Relaxed structures: amorphous SiO2/HfO2 with an oxide layer of 50% Ca and 50% Ge

Each slab has the added oxide between SiO2 below and HfO2 above. Learned potentials melted, quenched and relaxed it. DFT then relaxed only its middle, for up to 12 steps.

A slab (Ca4Ge4Hf24O108Si24), relaxed in r2SCAN:
164
Lattice="10.5 0 0 0 10.5 0 0 0 28" pbc="T T F"
O 5.556 5.339 5.051
O 2.915 6.08 5.078
O 3.831 10.454 5.091
O 4.749 7.971 5.172
O 6.627 9.704 5.195
O 1.243 9.675 5.326
O 7.293 3.114 5.604
Si 4.431 6.442 5.557
O 9.223 9.119 5.594
Si 5.069 9.499 5.631
O 1.045 4.351 5.712
O 0.517 7.113 5.71
Si 2.395 0.167 5.889
O 1.891 1.73 5.944
O 9.864 2.401 6.015
Si 6.113 4.17 6.05
Si 1.555 5.878 5.968
Si 0.204 8.68 6.102
Si 7.862 9.688 6.272
Si 0.844 2.901 6.448
O 4.822 3.277 6.522
Si 8.362 2.306 6.581
O 8.015 0.734 6.76
O 4.457 6.346 7.171
O 5.171 9.845 7.23
O 6.718 4.893 7.389
O 2.683 10.059 7.376
O 1.917 5.953 7.549
O 7.599 8.615 7.487
O 0.293 8.938 7.709
Si 4.509 2.993 8.102
O 8.348 3.036 8.052
O 0.941 3.118 8.062
Si 3.371 5.82 8.234
Si 4.021 10.445 8.211
O 3.85 1.557 8.301
Si 7.117 3.914 8.632
O 3.652 4.265 8.651
O 5.927 2.841 8.835
Si 7.429 8.045 9.02
O 8.442 6.721 9.2
O 5.884 7.491 9.245
Si 0.481 9.053 9.317
Si 0.574 3.46 9.623
O 3.539 6.556 9.656
O 4.391 9.966 9.673
O 10.361 4.931 9.783
O 0.249 7.585 9.922
O 1.988 9.267 9.872
O 10.072 10.281 9.886
O 7.222 4.58 10.081
Si 9.724 6.378 10.141
O 10.056 2.358 10.246
O 7.698 8.984 10.262
Si 4.856 7.103 10.42
O 1.942 3.338 10.473
Si 3.309 9.452 10.743
Si 9.558 0.968 10.88
O 7.949 1.179 11.236
O 4.799 3.819 11.16
Si 6.18 4.61 11.33
O 4.177 8.228 11.413
O 5.768 6.208 11.48
Ge 3.089 3.849 11.687
O 9.422 6.51 11.782
O 2.967 0.006 11.887
O 5.241 1.347 11.947
Ca 7.446 8.083 12.188
O 10.176 0.729 12.356
O 2.794 5.328 12.395
Ge 6.822 0.976 12.535
O 7.168 4.054 12.496
Si 3.838 1.079 12.719
O 3.007 2.456 12.846
O 9.748 8.747 13.141
Si 9.947 7.086 13.257
O 6.628 9.918 13.273
Si 10.184 10.281 13.661
O 0.834 6.805 13.931
O 6.995 1.895 14.136
O 6.188 7.598 14.115
O 4.056 0.425 14.191
Ge 7.326 3.644 14.185
O 8.654 6.616 14.166
O 1.099 10.431 14.361
Ca 2.831 5.721 14.5
O 9.019 0.183 14.734
Hf 5.152 9.272 14.679
O 6.276 4.88 14.866
Ge 7.099 6.432 14.974
O 8.769 3.801 15.109
O 3.829 7.93 15.244
Ca 2.211 1.791 15.297
Ca 1.616 8.513 15.266
O 3.29 3.787 15.44
Hf 7.708 0.614 16.065
O 6.002 9.85 16.336
O 7.412 6.79 16.642
O 0.531 2.711 16.724
O 2.186 6.385 16.69
O 5.777 2.519 16.846
O 0.183 8.855 16.89
Hf 9.449 3.875 17.023
O 10.069 5.836 17.106
Hf 4.1 3.698 17.159
O 4.92 5.761 17.186
O 2.855 9.375 17.244
Hf 3.72 7.492 17.347
O 8.364 1.962 17.361
O 8.23 9.648 17.389
O 3.055 1.94 17.507
Hf 9.204 7.67 17.491
O 7.809 4.372 18.192
Hf 1.289 5.833 18.445
Hf 1.449 2.444 18.5
Hf 6.74 2.544 18.53
O 2.586 4.277 18.495
Hf 6.502 5.899 18.464
Hf 1.345 9.25 18.494
Hf 6.613 9.291 18.543
O 5.265 7.78 18.818
O 2.516 7.463 18.945
O 7.789 7.569 18.94
O 0.587 0.6 18.964
O 5.953 0.63 18.969
O 0.045 4.046 18.966
O 5.427 4.076 19.044
O 0.006 7.598 19.054
O 1.332 2.362 20.66
O 6.582 2.363 20.658
O 1.333 5.863 20.662
O 6.583 5.864 20.66
O 1.336 9.357 20.665
O 6.583 9.36 20.661
O 4.055 2.371 20.854
O 9.304 2.361 20.852
O 4.054 5.873 20.856
O 9.306 5.866 20.856
O 4.055 9.368 20.855
O 9.307 9.362 20.855
Hf 5.17 0.619 21.142
Hf 10.421 0.613 21.143
Hf 5.17 4.121 21.142
Hf 10.42 4.114 21.143
Hf 5.173 7.62 21.144
Hf 10.424 7.614 21.147
Hf 2.585 2.369 22.244
Hf 7.832 2.362 22.243
Hf 2.584 5.869 22.248
Hf 7.835 5.863 22.245
Hf 2.587 9.367 22.249
Hf 7.836 9.362 22.245
O 1.289 0.619 22.617
O 6.537 0.617 22.617
O 1.289 4.119 22.618
O 6.539 4.117 22.616
O 1.293 7.613 22.623
O 6.543 7.614 22.618
O 3.731 0.62 22.667
O 8.98 0.613 22.667
O 3.731 4.12 22.668
O 8.98 4.111 22.666
O 3.736 7.621 22.675
O 8.985 7.614 22.673

A slab (Ca4Ge4Hf24O108Si24), relaxed in r2SCAN:
164
Lattice="10.5 0 0 0 10.5 0 0 0 29" pbc="T T F"
O 7.792 6.409 5.401
O 9.318 0.576 5.514
O 5.131 6.697 5.509
O 0.735 9.336 5.538
O 4.4 3.028 5.591
O 6.5 4.325 5.554
O 9.634 3.344 5.685
O 7.236 1.981 5.839
O 1.735 3.892 5.776
O 2.828 7.731 5.798
O 10.344 5.91 5.892
Si 6.416 5.857 5.975
Si 8.843 1.992 6.175
Si 5.953 2.95 6.156
O 9.013 8.357 6.154
Si 0.259 4.372 6.295
Si 9.833 9.723 6.251
Si 9.035 6.769 6.356
Si 2.049 9.017 6.396
Si 3.193 3.701 6.504
O 2.794 10.474 6.503
Si 3.943 6.858 6.611
O 3.531 5.275 6.985
O 6.263 9.846 7.399
O 3.059 2.506 7.626
O 6.294 5.914 7.605
O 9.304 1.963 7.744
O 5.747 2.725 7.745
O 4.352 7.884 7.848
Si 2.815 0.906 7.856
O 0.318 4.396 7.923
O 8.743 6.346 7.929
O 1.593 8.544 7.878
O 9.842 10.011 7.851
Si 5.147 9.288 8.272
O 1.346 0.961 8.547
Si 10.226 0.905 8.578
O 3.918 0.04 8.741
Si 7.461 5.685 8.707
O 7.516 4.09 9.024
Si 6.109 3.326 9.154
O 0.507 6.449 9.303
Si 1.16 7.908 9.296
Si 0.842 4.862 9.357
O 5.064 4.491 9.614
O 2.431 4.6 9.611
O 5.528 8.836 9.884
O 7.132 6.639 10.028
O 9.715 0.773 10.095
O 6.129 2.12 10.211
O 2.502 7.602 10.223
O 0.342 8.93 10.232
O 8.183 9.039 10.229
Si 3.752 4.467 10.535
Si 6.872 8.171 10.579
O 0.186 4.141 10.677
Si 9.523 9.783 10.731
Ca 3.537 9.598 10.896
O 3.911 3.047 11.321
Si 5.171 2.004 11.492
O 3.689 5.735 11.577
Si 2.461 6.796 11.671
O 4.637 0.563 11.934
O 1.128 6.023 12.147
Si 0.578 4.469 12.242
O 6.566 8.323 12.195
O 9.525 9.942 12.302
O 2.65 8.081 12.654
O 6.043 2.297 12.836
O 1.792 3.609 12.909
O 9.755 4.343 13.141
Si 6.538 8.638 13.812
Ge 5.209 1.159 13.934
O 3.471 1.509 14.118
O 4.423 4.237 14.12
Ge 1.692 8.551 14.144
O 1.26 10.252 14.092
Ge 2.951 3.216 14.18
O 7.286 4.11 14.222
O 9.173 1.689 14.341
O 0.078 7.957 14.325
O 5.725 10.032 14.293
Hf 9.636 10.142 14.254
Ge 8.9 3.402 14.372
O 5.759 7.434 14.547
O 8.009 8.856 14.479
Si 5.84 3.792 14.898
O 2.938 8.197 15.286
O 5.722 2.217 15.355
O 2.126 3.079 15.692
Hf 4.226 6.754 15.699
Ca 9.298 6.755 15.7
O 9.413 4.24 15.857
Ca 1.719 0.841 16.107
O 5.773 4.844 16.182
O 2.83 5.48 16.236
O 10.114 10.163 16.249
O 4.651 7.626 17.377
Hf 2.281 4.129 17.536
O 0.34 7.543 17.456
O 7.968 7.794 17.466
Ca 6.21 9.343 17.454
O 0.618 2.484 17.559
O 7.59 2.664 17.68
Hf 9.443 3.675 17.812
O 4.191 3.312 17.884
Hf 9.652 9.171 17.884
Hf 6.13 4.118 18.063
O 2.648 0.793 18.288
O 0.429 4.943 18.363
O 8.079 5.102 18.401
O 8.062 10.312 18.38
O 5.632 0.561 18.771
O 2.765 5.681 18.888
O 0.265 10.174 19.107
Hf 4.105 1.757 19.198
O 5.748 5.685 19.178
Hf 0.928 6.777 19.162
Hf 7.594 6.885 19.216
Hf 7.464 1.408 19.263
Hf 0.882 1.474 19.284
Hf 4.188 7.053 19.261
O 9.431 2.498 19.631
O 9.465 7.723 19.718
O 2.46 8.063 19.745
O 6.006 8.159 19.704
O 2.378 2.863 19.798
O 5.975 2.893 19.773
O 0.701 1.588 21.394
O 4.198 1.589 21.394
O 7.699 1.59 21.395
O 0.701 6.84 21.386
O 4.202 6.841 21.386
O 7.703 6.841 21.387
O 0.701 4.115 21.584
O 4.198 4.115 21.581
O 7.7 4.117 21.583
O 0.701 9.367 21.583
O 4.206 9.368 21.582
O 7.704 9.369 21.58
Hf 2.449 2.998 21.876
Hf 5.949 3.001 21.873
Hf 9.449 3 21.875
Hf 2.453 8.252 21.866
Hf 5.954 8.252 21.867
Hf 9.451 8.252 21.869
Hf 0.701 0.335 22.977
Hf 4.204 0.335 22.976
Hf 7.703 0.336 22.977
Hf 0.702 5.588 22.971
Hf 4.2 5.588 22.969
Hf 7.701 5.588 22.971
O 5.946 1.633 23.349
O 9.453 1.631 23.349
O 2.45 6.881 23.338
O 5.951 6.883 23.341
O 9.454 6.881 23.343
O 2.449 1.628 23.352
O 2.451 4.438 23.401
O 5.949 4.442 23.395
O 9.45 4.44 23.398
O 2.454 9.686 23.396
O 5.956 9.689 23.398
O 9.449 9.687 23.401

A slab (Ca4Ge4Hf24O108Si24), relaxed in r2SCAN:
164
Lattice="10.5 0 0 0 10.5 0 0 0 29" pbc="T T F"
O 3.676 7.601 5.227
O 5.307 5.463 5.442
O 3.082 10.198 5.36
O 2.122 2.226 5.523
O 2.661 4.949 5.517
O 0.123 4.007 5.718
O 5.762 9.239 5.733
Si 3.829 6.07 5.824
Si 4.127 9.036 5.905
O 0.396 0.261 5.951
O 7.866 4.524 5.975
O 7.292 7.121 5.967
O 8.358 9.813 6.03
Si 1.979 0.696 6.099
O 8.884 2.026 6.076
Si 1.704 3.715 6.08
Si 6.698 5.622 6.322
Si 9.169 3.607 6.4
Si 7.172 8.71 6.399
Si 9.377 0.523 6.529
O 3.804 6.419 7.406
O 4.008 9.13 7.522
O 2.336 0.606 7.694
O 1.901 3.538 7.682
O 6.119 5.39 7.874
O 9.402 3.874 7.986
O 7.287 8.563 8.033
O 9.405 0.626 8.155
O 8.967 6.445 8.269
Si 3.455 10.267 8.518
Si 4.685 5.792 8.598
Si 9.754 5.168 8.89
O 0.86 5.498 8.943
Si 8.414 7.812 8.944
O 4.608 0.813 9.04
Si 2.032 4.371 9.045
O 9.734 8.746 9.187
O 3.439 5.022 9.348
O 5.332 3.419 9.45
Si 9.425 10.322 9.517
O 5.026 6.858 9.748
O 2.807 9.616 9.857
Si 5.037 2.049 10.046
O 1.674 3.334 10.232
O 8.018 10.392 10.297
O 7.708 7.531 10.365
O 0.114 0.203 10.538
O 9.45 5.079 10.482
Ge 6.052 7.603 10.889
Ca 1.093 8.428 10.945
O 6.174 1.512 11.144
O 3.624 1.762 11.106
O 5.41 9.182 11.082
Si 2.318 2.688 11.548
Si 7.542 0.793 11.567
Hf 3.846 10.183 11.631
O 8.914 1.622 11.949
Si 9.867 5.73 11.935
O 9.936 7.341 12.023
Si 10.371 0.87 12.052
O 1.178 1.78 12.242
O 0.861 5.267 12.439
O 6.125 6.967 12.517
O 3.353 6.19 12.62
O 2.387 9.31 12.583
O 2.853 3.665 12.665
O 8.747 5.074 12.893
O 7.243 10.37 12.901
O 10.409 10.173 13.1
O 5.522 4.319 13.15
Si 2.273 5.081 13.209
O 4.583 0.173 13.401
Ge 4.947 5.992 13.363
Ca 8.823 8.59 13.689
Si 6.049 0.244 14.025
O 6.339 1.825 14.353
Si 5.96 3.428 14.44
Hf 1.689 9.799 14.509
Ge 8.472 5.281 14.586
O 2.353 5.081 14.8
O 4.814 6.471 15.041
O 8.12 6.912 15.017
O 7.291 4.096 15.076
O 1.964 1.037 15.237
O 6.221 9.59 15.156
O 9.807 4.626 15.478
O 3.038 8.795 15.537
O 10.476 9.141 15.504
O 4.912 3.559 15.621
Hf 4.816 8.513 16.256
O 9.909 1.127 16.419
Hf 3.656 5.1 16.352
Si 10.133 10.079 16.797
Hf 1.286 1.885 16.953
O 2.942 3.232 17.056
Si 9.635 4.386 17.071
Ca 7.79 7.444 17.202
Ca 6.272 2.741 17.366
O 0.425 3.578 17.506
O 5.433 7.009 17.494
O 8.384 3.474 17.661
O 2.436 5.884 17.691
O 8.916 9.447 17.698
O 5.048 9.812 17.711
O 1.028 10.26 17.7
O 9.302 5.817 17.775
O 4.88 4.461 18.174
Ge 3.515 3.106 18.736
O 2.151 1.822 18.891
O 4.795 1.943 18.991
O 7.326 1.32 19.124
Hf 5.517 5.987 19.384
O 7.343 6.867 19.395
Hf 5.189 0.056 19.519
O 9.982 1.361 19.593
Hf 8.61 2.87 19.577
Hf 2.125 6.041 19.616
Hf 8.627 10.287 19.58
Hf 1.461 0.134 19.689
Hf 9.145 6.048 19.824
O 0.345 6.93 19.798
O 3.83 6.924 19.887
O 3.075 4.182 20.062
O 7.086 4.202 20.111
O 10.065 4.232 20.119
O 6.842 9.481 20.141
O 3.33 9.871 20.053
O 10.389 9.439 20.19
O 1.645 0.227 21.772
O 5.145 0.229 21.767
O 8.636 0.229 21.769
O 1.647 5.478 21.777
O 5.149 5.481 21.778
O 8.638 5.479 21.78
O 1.649 2.949 21.965
O 5.146 2.952 21.971
O 8.644 2.953 21.968
O 1.648 8.199 21.968
O 5.15 8.199 21.971
O 8.647 8.199 21.968
Hf 3.398 4.066 22.259
Hf 6.895 4.069 22.262
Hf 10.397 4.066 22.257
Hf 3.4 9.313 22.252
Hf 6.897 9.315 22.252
Hf 10.396 9.314 22.253
Hf 1.647 1.477 23.355
Hf 5.145 1.475 23.355
Hf 8.643 1.478 23.354
Hf 1.648 6.729 23.36
Hf 5.149 6.728 23.365
Hf 8.646 6.729 23.364
O 3.399 0.179 23.725
O 6.892 0.182 23.726
O 10.389 0.182 23.725
O 3.397 5.431 23.734
O 6.894 5.432 23.742
O 10.398 5.432 23.732
O 3.394 2.622 23.784
O 6.895 2.624 23.785
O 10.398 2.622 23.777
O 3.398 7.874 23.782
O 6.9 7.877 23.787
O 10.398 7.875 23.783

A slab (Ca4Ge4Hf24O108Si24), relaxed in r2SCAN:
164
Lattice="10.5 0 0 0 10.5 0 0 0 29" pbc="T T F"
O 2.317 4.683 5.201
O 4.77 3.497 5.394
O 10.159 4.002 5.363
O 4.715 6.122 5.471
O 7.372 3.883 5.753
Si 3.841 4.795 5.793
O 1.594 2.268 5.975
Si 1.159 3.825 5.989
O 6.919 7.622 6.005
O 6.469 1.469 6.226
O 2.811 0.039 6.347
Si 6.066 3.047 6.277
Si 8.874 3.632 6.315
O 8.157 9.908 6.348
Si 5.41 7.195 6.481
O 4.389 8.449 6.549
O 8.982 2.022 6.608
O 9.612 7.793 6.762
Si 7.846 0.887 6.904
Si 8.081 8.376 6.889
Si 2.26 1.358 7.123
Si 3.17 9.232 7.24
O 3.602 4.779 7.392
O 1.856 8.238 7.407
O 1.033 4.197 7.576
O 8.996 4.578 7.637
O 5.712 3.369 7.849
O 3.384 2.216 7.936
Si 0.318 7.854 7.882
O 5.585 6.609 7.996
O 1.217 0.791 8.226
Si 4.162 3.597 8.335
O 7.567 8.204 8.448
O 7.768 0.681 8.489
Si 10.361 4.846 8.49
O 3.718 9.927 8.617
O 0.245 6.421 8.656
O 10.392 9.069 8.859
Si 6.339 7.346 9.23
Si 0.447 0.028 9.379
O 10.182 4.014 9.841
O 4.426 4.032 9.868
O 5.509 8.541 9.939
Si 4.669 9.922 9.929
O 5.627 0.739 9.962
Si 7.257 1.028 9.997
O 10.032 1.253 10.014
O 7.812 2.607 10.116
O 6.34 6.063 10.282
Si 9.393 2.728 10.429
O 1.314 10.147 10.662
Si 5.299 4.961 10.932
O 7.84 0.261 11.262
O 3.837 9.95 11.34
O 4.061 5.683 11.708
Si 2.299 9.697 11.889
O 9.725 2.892 12.014
O 6.032 4.023 12.077
O 2.096 8.111 12.125
O 1.872 4.035 12.173
Ca 9.971 0.374 12.345
O 10.02 8.33 12.633
O 7.229 8.081 12.667
Si 3.092 4.957 12.784
O 10.378 5.801 12.847
Ge 0.251 4.096 12.9
Ca 6.293 10.113 12.916
O 1.823 0.155 13.078
Ge 0.925 7.273 13.183
Si 8.571 8.413 13.378
O 5.585 1.707 13.549
Si 5.507 3.296 13.471
O 3.966 3.861 13.62
O 2.455 6.098 13.726
O 8.578 10.027 13.852
O 0.302 3.111 14.329
Ca 2.175 1.792 14.56
O 6.302 3.728 14.876
O 1.054 7.77 14.868
O 8.693 7.85 14.952
O 9.078 4.782 15.297
O 6.383 9.813 15.486
Ge 8.642 6.346 15.832
Hf 2.518 6.887 15.834
O 8.407 1.495 15.862
O 3.791 2.397 15.938
Hf 8.532 10.003 15.934
Ca 5.856 1.48 15.994
O 6.856 6.248 16.045
O 4.165 7.913 16.007
Hf 9.627 3.007 16.14
O 2.561 4.909 16.081
O 0.828 1.944 16.437
Ge 6.405 4.6 16.41
O 10.32 9.594 16.64
Si 3.431 3.73 16.722
O 9.734 6.69 17.146
Hf 5.563 8.87 17.076
O 4.858 4.424 17.226
O 7.522 3.752 17.468
O 1.969 7.391 17.787
O 7.61 9.8 17.765
O 4.795 10.441 17.853
O 2.177 0.143 18.123
O 2.643 3.318 18.108
O 9.869 3.017 18.239
Hf 0.791 9.116 18.256
Hf 1.009 1.84 18.41
O 7.556 6.968 18.401
Si 9.166 6.783 18.69
O 4.731 7.884 18.832
O 10.239 0.318 19.1
O 9.76 8.193 19.275
O 9.477 5.394 19.418
Hf 3.631 0.314 19.544
Hf 8.341 3.702 19.474
Hf 2.975 6.93 19.561
Hf 8.344 10.31 19.59
O 4.686 1.972 19.684
O 4.573 5.539 19.709
Hf 3.711 3.705 19.806
Hf 6.209 6.9 19.793
O 7.728 1.703 19.97
O 2.167 1.798 20.138
O 2.126 5.196 20.14
O 2.216 8.781 20.072
O 7.021 5.051 20.192
O 7.041 8.79 20.231
O 3.33 3.487 21.779
O 8.581 3.484 21.782
O 3.326 6.994 21.777
O 8.578 6.983 21.781
O 3.332 10.485 21.774
O 8.584 10.478 21.782
O 0.805 3.487 21.97
O 6.058 3.485 21.976
O 0.802 6.987 21.97
O 6.053 6.985 21.973
O 0.807 10.486 21.969
O 6.058 10.485 21.975
Hf 1.923 1.736 22.26
Hf 7.173 1.734 22.268
Hf 1.919 5.239 22.261
Hf 7.17 5.237 22.267
Hf 1.922 8.737 22.259
Hf 7.171 8.735 22.266
Hf 4.586 3.484 23.363
Hf 9.838 3.484 23.363
Hf 4.583 6.987 23.361
Hf 9.835 6.985 23.363
Hf 4.585 10.484 23.36
Hf 9.84 10.482 23.362
O 3.294 1.738 23.731
O 8.547 1.737 23.738
O 3.29 5.241 23.732
O 8.544 5.237 23.736
O 3.293 8.741 23.732
O 8.544 8.734 23.739
O 0.487 1.734 23.783
O 5.734 1.734 23.789
O 0.484 5.236 23.786
O 5.731 5.236 23.789
O 0.486 8.735 23.785
O 5.733 8.733 23.788

A slab (Ca4Ge4Hf24O108Si24), relaxed in r2SCAN:
164
Lattice="10.5 0 0 0 10.5 0 0 0 29" pbc="T T F"
O 1.498 8.148 5.267
O 4.139 8.991 5.396
O 9.318 9.075 5.369
O 6.758 9.815 5.636
O 3.448 6.298 5.687
Si 2.994 7.885 5.87
Si 0.307 8.926 6.058
O 0.81 10.486 6.161
Si 5.265 9.789 6.322
Si 8.231 9.89 6.295
O 5.073 0.924 6.497
O 8.931 0.849 6.686
O 4.364 3.748 6.727
O 0.397 2.699 6.939
Si 3.603 5.219 6.947
Si 0.012 1.104 7.049
Si 4.455 2.186 7.334
O 2.082 4.79 7.378
O 2.952 1.601 7.532
O 2.825 8.132 7.477
O 10.45 8.149 7.476
O 5.263 8.869 7.7
O 8.076 9.159 7.728
Si 1.056 3.74 8.048
O 4.382 6.175 8.055
O 8.307 6.559 8.147
Si 4.171 7.804 8.336
Si 9.045 8.014 8.306
O 0.596 0.721 8.548
O 5.297 2.321 8.733
O 6.665 4.502 8.848
Si 2.056 1.378 8.866
O 10.365 4.466 8.854
O 8.074 2.17 9.033
O 1.795 2.921 9.281
Si 6.718 2.921 9.259
Si 7.472 5.787 9.347
O 3.826 8.369 9.809
O 2.846 0.405 9.921
O 9.337 8.257 9.867
O 6.38 6.703 10.185
Si 10.076 4.817 10.395
O 8.538 5.278 10.479
Si 3.749 9.768 10.646
O 6.61 2.867 10.917
O 0.47 6.03 10.996
O 5.268 10.233 10.982
Ca 8.654 1.828 11.14
Si 9.183 9.032 11.267
O 10.316 3.539 11.378
O 9.82 10.476 11.399
O 5.01 4.799 11.524
Si 5.684 6.271 11.605
O 7.636 8.903 11.731
Si 5.547 3.333 12.04
O 4.505 7.237 12.127
O 3.024 9.429 12.114
O 10.192 8.208 12.314
Ge 6.379 9.98 12.307
O 4.426 2.309 12.37
Si 0.351 6.756 12.424
O 6.845 6.195 12.755
O 7.222 0.871 12.86
O 1.568 1.753 12.853
Ge 0.402 2.982 12.978
Ca 0.976 10.181 12.961
O 1.833 6.735 13.163
Ge 3.936 8.393 13.296
O 6.441 3.672 13.424
O 9.394 2.377 13.549
O 5.518 9.203 13.649
O 10.179 5.916 13.676
O 1.434 4.114 13.93
Si 6.561 5.192 13.995
Ca 3.279 2.668 14.088
Si 1.196 5.686 14.325
Hf 8.05 1.343 14.71
O 5.232 5.76 14.748
O 3.189 8.52 14.828
O 7.767 5.222 15.065
O 9.107 10.194 15.074
O 1.112 0.177 15.336
O 3.736 0.966 15.6
O 6.362 0.762 15.678
O 1.774 5.948 15.775
O 0.437 8.289 15.823
O 4.675 3.581 15.893
Ca 5.891 8.861 16.037
Si 10.381 9.766 15.971
O 8.4 2.537 16.235
Si 2.321 0.713 16.314
Ge 4.648 5.326 16.447
Si 7.708 5.797 16.552
O 7.735 7.405 16.636
O 1.715 2.17 16.695
O 4.279 7.044 16.706
Hf 2.283 7.726 16.663
Hf 5.208 1.933 16.786
O 6.304 5.263 17.341
O 2.552 10 17.42
O 8.785 5.114 17.507
O 10.068 10.015 17.582
O 3.43 4.763 17.801
O 7.076 9.588 17.915
Hf 8.546 3.067 18.085
O 3.803 1.787 18.305
O 6.584 2.061 18.316
O 0.038 3.637 18.302
O 10.424 7.139 18.269
Hf 8.744 8.271 18.253
Hf 2.035 3.22 18.353
O 2.493 7.418 18.594
O 8.856 1.534 19.326
Hf 10.099 5.509 19.285
Hf 3.186 0.181 19.393
Hf 6.984 0.357 19.377
Hf 10.465 0.347 19.489
O 1.558 1.627 19.526
Hf 6.582 5.691 19.531
Hf 3.485 6.013 19.483
O 5.205 7.033 19.537
O 8.265 6.88 19.552
O 1.645 4.757 19.841
O 5.065 10.115 19.826
O 8.388 4.31 19.885
O 8.715 9.592 19.916
O 5.051 4.449 19.972
O 1.523 9.611 19.97
O 3.295 0.361 21.562
O 6.815 0.363 21.567
O 10.31 0.369 21.568
O 3.312 5.614 21.566
O 6.793 5.617 21.567
O 10.312 5.618 21.562
O 3.304 3.085 21.749
O 6.8 3.091 21.755
O 10.306 3.095 21.765
O 3.308 8.337 21.757
O 6.812 8.341 21.765
O 10.31 8.341 21.755
Hf 1.558 4.208 22.046
Hf 5.05 4.21 22.05
Hf 8.553 4.206 22.048
Hf 1.559 9.459 22.048
Hf 5.058 9.452 22.046
Hf 8.562 9.46 22.054
Hf 3.302 1.621 23.143
Hf 6.803 1.624 23.145
Hf 3.307 6.871 23.149
Hf 10.31 6.874 23.145
Hf 10.306 1.622 23.151
Hf 6.806 6.87 23.151
O 1.554 0.33 23.523
O 5.053 0.33 23.51
O 8.56 0.332 23.525
O 1.56 5.581 23.517
O 5.053 5.579 23.528
O 8.555 5.581 23.514
O 1.56 2.773 23.574
O 5.05 2.771 23.574
O 8.548 2.771 23.573
O 1.557 8.023 23.575
O 5.057 8.02 23.576
O 8.562 8.021 23.577

A slab (Ca4Ge4Hf24O108Si24), relaxed in r2SCAN:
164
Lattice="10.5 0 0 0 10.5 0 0 0 29" pbc="T T F"
O 9.98 6.447 5.296
O 8.835 9.25 5.316
O 1.002 4.284 5.642
O 8.344 1.584 5.723
Si 9.176 7.733 5.934
O 8.813 4.104 6.037
O 4.013 0.08 6.097
O 3.7 4.014 6.059
Si 10.143 5.045 6.136
O 7.734 7.048 6.126
O 5.351 8.254 6.09
Si 8.335 0.041 6.245
O 2.123 1.965 6.162
O 6.27 3.27 6.308
Si 2.203 3.553 6.467
O 1.362 9.98 6.521
Si 7.845 2.907 6.558
O 6.756 10.362 6.585
Si 2.582 0.539 6.75
O 5.545 5.747 6.677
Si 5.262 9.753 6.713
Si 6.294 7.138 6.807
Si 5.084 4.227 6.876
O 10.095 8.07 7.231
O 9.394 0.018 7.5
Si 0.196 9.522 7.586
O 10.331 5.324 7.738
O 1.98 3.914 8.056
O 7.871 2.614 8.173
O 2.798 0.661 8.349
O 4.989 9.603 8.3
O 4.756 4.007 8.445
O 6.611 7.559 8.355
Si 0.583 4.335 8.785
O 10.26 2.956 8.958
O 4.396 6.825 8.99
O 0.914 9.46 9.035
Si 5.336 8.193 9.121
Si 8.867 2.33 9.446
Si 4.814 5.296 9.457
O 9.253 0.807 9.924
Si 2.766 0.657 9.966
O 6.318 5.149 10.086
O 0.845 5.076 10.191
Si 0.078 10.39 10.273
O 3.606 1.937 10.471
O 1.29 0.894 10.602
O 8.181 3.227 10.624
O 3.749 4.984 10.6
O 5.491 8.506 10.702
O 3.294 9.779 10.67
Si 6.864 4.006 11.119
O 5.764 2.871 11.445
O 10.171 9.302 11.389
Si 4.105 8.693 11.553
O 3.364 7.269 11.735
Si 4.238 2.526 11.82
Si 0.56 5.316 11.767
O 10.296 6.732 11.913
Si 3.486 5.454 12.117
O 10.303 4.016 12.316
O 7.072 4.842 12.506
O 3.56 3.771 12.625
O 1.925 5.575 12.647
Si 10.143 8.208 12.562
O 9.847 1.346 12.789
O 4.05 1.44 13.021
O 4.216 9.191 13.137
O 6.628 0.11 13.171
O 4.649 5.883 13.277
O 8.677 8.136 13.306
Si 10.124 2.767 13.365
Si 6.093 5.247 13.733
Ge 5.072 0.186 13.752
O 0.664 8.569 13.795
Ca 2.729 7.517 13.981
Ca 8.466 0.406 14.203
O 0.93 2.873 14.407
O 8.938 3.175 14.482
O 6.889 6.398 14.584
Ge 8.571 6.891 14.564
O 5.865 4.005 14.749
O 9.75 5.601 14.668
Ca 3.264 2.926 14.797
O 4.772 0.653 15.421
Hf 0.175 4.215 15.718
O 2.177 4.717 15.726
O 1.699 7.213 15.879
Hf 0.43 8.838 15.944
Hf 7.47 3.521 15.975
O 9.087 7.675 16
O 7.435 1.493 16.112
O 9.633 10.406 16.167
O 1.848 10.207 16.467
O 9.349 3.241 17.07
Ge 2.294 5.993 17.08
O 7.57 5.18 17.23
Hf 5.515 1.072 17.274
O 6.153 3.076 17.527
Hf 8.972 1.085 17.593
O 3.489 1.993 17.622
O 0.571 5.243 17.661
O 3.473 7.372 17.663
Ge 2.098 0.868 17.762
Ca 5.529 6.358 17.828
O 0.141 7.999 17.787
O 0.588 1.802 17.898
O 7.364 7.749 17.892
O 3.424 4.918 17.97
Hf 9.023 6.605 18.012
O 4.551 10.083 18.141
O 7.095 0.282 18.276
Hf 0.048 3.564 19.128
O 9.302 10.203 19.065
Hf 3.673 8.687 19.186
O 2.047 10.268 19.169
Hf 3.909 3.52 19.262
Hf 7.15 3.861 19.258
O 9.004 5.003 19.346
Hf 7.372 9.071 19.306
Hf 0.39 9.046 19.425
O 5.574 4.94 19.531
O 8.923 2.416 19.599
O 1.974 2.985 19.746
O 5.519 7.991 19.738
O 5.522 2.345 19.784
O 1.936 7.73 19.849
O 9.04 7.749 19.788
O 0.235 3.662 21.4
O 3.733 3.66 21.404
O 7.238 3.665 21.406
O 0.239 8.911 21.413
O 3.748 8.914 21.411
O 7.244 8.916 21.416
O 0.24 1.137 21.595
O 3.739 1.138 21.601
O 7.24 1.141 21.607
O 0.24 6.39 21.599
O 3.739 6.391 21.598
O 7.239 6.392 21.606
Hf 1.988 2.256 21.885
Hf 5.489 2.256 21.892
Hf 8.991 2.257 21.888
Hf 1.99 7.507 21.893
Hf 5.491 7.508 21.898
Hf 8.991 7.51 21.898
Hf 0.237 4.92 22.983
Hf 3.736 4.921 22.985
Hf 7.238 4.921 22.99
Hf 0.242 10.174 22.991
Hf 3.741 10.172 22.992
Hf 7.241 10.174 22.997
O 1.988 0.824 23.416
O 5.488 0.824 23.421
O 8.995 0.825 23.418
O 1.986 3.631 23.354
O 5.487 3.631 23.359
O 8.988 3.632 23.357
O 1.988 6.07 23.414
O 5.485 6.07 23.421
O 8.99 6.071 23.418
O 1.993 8.882 23.362
O 5.491 8.884 23.367
O 8.991 8.883 23.37
